Relaxed surfaces of CoFe4As5Li5 (P4/n)

Miller indices refer to the conventional cell with roughly a = 8.6 Å, c = 6.3 Å. A slab's termination, or an adsorbate's site, needn't be the most stable one. Unless it was free, the lattice is the bulk crystal's, which may come from another functional.

A (001) slab (40 As, 8 Co, 32 Fe and 40 Li atoms), relaxed in r2SCAN:
120
Lattice="12.0071 0 0 -0.3436 12.2585 0 0 0 24.8355" pbc="T T F"
Li 10.264 0.581 7.219
Li 6.55 1.868 7.202
Li 2.916 3.065 7.164
Li 11.289 4.261 7.202
Li 7.575 5.548 7.219
Li 4.088 6.71 7.219
Li 0.374 7.998 7.202
Li 8.748 9.194 7.164
Li 5.114 10.39 7.202
Li 1.4 11.678 7.219
As 4.189 0.577 7.735
As 0.555 1.835 7.729
As 8.919 3.065 7.739
As 5.277 4.294 7.729
As 1.643 5.552 7.735
As 10.02 6.706 7.735
As 6.387 7.964 7.729
As 2.744 9.194 7.739
As 11.109 10.423 7.729
As 7.475 11.681 7.735
Co 6.004 0 9.212
Fe 2.362 1.232 9.243
Fe 4.725 2.434 9.237
Fe 1.106 3.695 9.237
Fe 3.47 4.897 9.243
Co -0.172 6.129 9.212
Fe 8.193 7.361 9.243
Fe 10.557 8.564 9.237
Fe 6.938 9.824 9.237
Fe 9.302 11.026 9.243
Co 0 0 9.309
Fe 8.369 1.233 9.268
Fe 10.735 2.431 9.269
Fe 7.104 3.698 9.269
Fe 9.47 4.896 9.268
Co 5.832 6.129 9.309
Fe 2.193 7.363 9.268
Fe 4.56 8.56 9.269
Fe 0.929 9.827 9.269
Fe 3.295 11.025 9.268
As 10.19 0.582 10.762
As 6.55 1.838 10.753
As 2.916 3.065 10.753
As 11.289 4.291 10.753
As 7.649 5.548 10.762
As 4.015 6.711 10.762
As 0.375 7.968 10.753
As 8.748 9.194 10.753
As 5.113 10.42 10.753
As 1.473 11.677 10.762
Li 4.238 0.586 11.394
Li 0.551 1.861 11.424
Li 8.919 3.065 11.434
Li 5.28 4.268 11.424
Li 1.594 5.543 11.394
Li 10.07 6.715 11.394
Li 6.383 7.99 11.424
Li 2.744 9.194 11.434
Li 11.112 10.397 11.424
Li 7.426 11.672 11.394
Li 10.241 0.586 13.442
Li 6.555 1.861 13.412
Li 2.916 3.065 13.401
Li 11.284 4.268 13.412
Li 7.597 5.543 13.442
Li 4.066 6.715 13.442
Li 0.38 7.99 13.412
Li 8.748 9.194 13.401
Li 5.109 10.397 13.412
Li 1.422 11.672 13.442
As 4.187 0.582 14.074
As 0.547 1.838 14.083
As 8.919 3.065 14.082
As 5.285 4.291 14.083
As 1.645 5.548 14.074
As 10.018 6.711 14.074
As 6.379 7.968 14.083
As 2.744 9.194 14.082
As 11.117 10.42 14.083
As 7.477 11.677 14.074
Co 6.004 0 15.526
Co -0.172 6.129 15.526
Co 0 0 15.623
Fe 2.365 1.233 15.567
Fe 8.365 1.232 15.592
Fe 4.731 2.431 15.566
Fe 10.729 2.434 15.599
Fe 1.1 3.698 15.566
Fe 7.11 3.695 15.599
Fe 3.466 4.896 15.567
Fe 9.474 4.897 15.592
Co 5.832 6.129 15.623
Fe 2.19 7.361 15.592
Fe 8.197 7.363 15.567
Fe 4.554 8.564 15.599
Fe 10.563 8.56 15.566
Fe 0.935 9.824 15.599
Fe 6.932 9.827 15.566
Fe 3.298 11.026 15.592
Fe 9.298 11.025 15.567
As 10.192 0.577 17.1
As 6.558 1.835 17.106
As 2.916 3.065 17.096
As 11.28 4.294 17.106
As 7.647 5.552 17.1
As 4.017 6.706 17.1
As 0.383 7.964 17.106
As 8.748 9.194 17.096
As 5.105 10.423 17.106
As 1.471 11.681 17.1
Li 4.26 0.581 17.617
Li 0.546 1.868 17.633
Li 5.286 4.261 17.633
Li 1.572 5.548 17.617
Li 10.092 6.71 17.617
Li 6.378 7.998 17.633
Li 11.117 10.39 17.633
Li 7.403 11.678 17.617
Li 8.919 3.065 17.671
Li 2.744 9.194 17.671
